Relaxed point defects in Te3MoHfGe2O2F16 (P1)

Each is one defect in a periodic cell, named by the atoms that it adds and removes. Nearby atoms may have rearranged, and its site needn't be the most stable one. Unless it was free, the lattice is the bulk crystal's, which may come from another functional.

One Te vacancy (F64Ge8Hf4Mo4O8Te11), relaxed in r2SCAN+rVV10:
99
Lattice="-5.3204 -2.8909 -8.5145 5.26 -9.1764 0.2102 -4.8544 -15.2486 8.5013" pbc="T T T"
F -4.041 -4.966 -8.274
Hf -5.388 -5.974 -6.967
Ge -2.459 -10.324 -6.929
F -3.782 -2.607 -6.326
F -0.78 -10.69 -6.066
F -2.462 -8.794 -6.095
F -0.597 -13.199 -5.913
F -3.819 -5.913 -5.849
F -1.658 -15.699 -5.723
F -3.269 -11.277 -5.726
Ge 0.144 -11.867 -4.875
F -5.954 -10.413 -4.768
F -4.96 -8.002 -4.581
Te -1.742 -6.741 -4.421
Te -3.698 -14.387 -3.951
F 0.797 -10.492 -4.029
F 0.937 -13.047 -3.9
F -1.373 -11.878 -3.876
F -2.17 -17.604 -3.64
Ge -5.823 -9.136 -3.59
Te 0.883 -7.847 -3.413
F -1.598 -9.356 -3.329
Te -1.37 -4.301 -3.281
F -3.578 -12.38 -2.88
F -4.211 -9.794 -2.943
Te -5.017 -16.374 -2.389
F -3.933 -6.075 -2.409
F -6.56 -10.273 -2.33
Hf -2.422 -10.781 -2.241
F -1.252 -14.696 -2
Te 1.363 -5.536 -2.046
F -0.434 -17.119 -1.891
F -3.001 -21.524 -1.807
F 3.673 -10.074 -1.708
O -3.922 -19.012 -1.322
F 1.937 -12.061 -1.28
F -0.988 -11.549 -1.278
Ge 0.008 -15.463 -1.087
O 1.036 -9.475 -0.983
Ge -4.764 -24.413 -0.95
F -2.366 -9.203 -0.911
O -1.453 -6.654 -0.87
Mo -2.779 -20.077 -0.701
F -3.612 -11.309 -0.581
F -4.21 -14.057 -0.481
F -6.208 -11.919 -0.359
F -6.149 -20.668 -0.29
F -4.108 -7.455 -0.304
Mo 2.114 -10.538 -0.245
F -9.153 -16.527 -0.055
O -6.632 -15.424 -0.072
F -4.193 -23.19 0.12
F -7.14 -18.109 0.078
F -1.318 -16.049 0.149
F 0.401 -14.218 0.052
F -6.208 -24.74 0.267
F -1.756 -18.538 0.258
F 3.928 -11.53 0.342
Mo -2.182 -7.532 0.375
F 1.529 -7.119 0.526
F 0.247 -4.648 0.489
F -3.674 -16.848 0.557
F 3.237 -9.01 0.613
Hf -4.596 -12.594 0.705
O -3.445 -20.573 0.776
Mo -7.478 -16.263 1.128
F -0.784 -8.466 1.105
O 1.376 -10.963 1.204
Ge -2.197 -17.111 1.432
O -2.522 -6.36 1.544
F -3.293 -9.049 1.616
F -5.067 -10.769 1.776
F -2.988 -12.683 1.861
F -5.786 -13.415 1.969
F -0.432 -17.448 2.053
F -6.135 -16.915 2.216
O -2.93 -24.257 2.287
F -2.857 -18.288 2.549
F -2.217 -15.73 2.485
Te -5.233 -19.987 2.76
Ge 0.72 -18.556 3.112
Te 0.884 -14.128 3.477
F -3.416 -10.506 3.704
Te -0.846 -10.378 3.852
Te -2.492 -21.078 3.988
F 1.211 -17.141 3.999
F -0.634 -18.949 4.139
Te -1.678 -13.004 4.053
F -4.035 -14.585 4.465
F -1.315 -24.101 4.626
F -4.978 -17.03 4.744
Ge -5.231 -15.427 5.403
F -1.238 -15.678 5.985
F -2.775 -18.271 6.212
F -3.333 -12.443 6.273
F -0.477 -20.514 6.609
F -0.232 -23.012 6.697
F -3.933 -15.764 6.695
Hf -2.181 -16.782 7.319
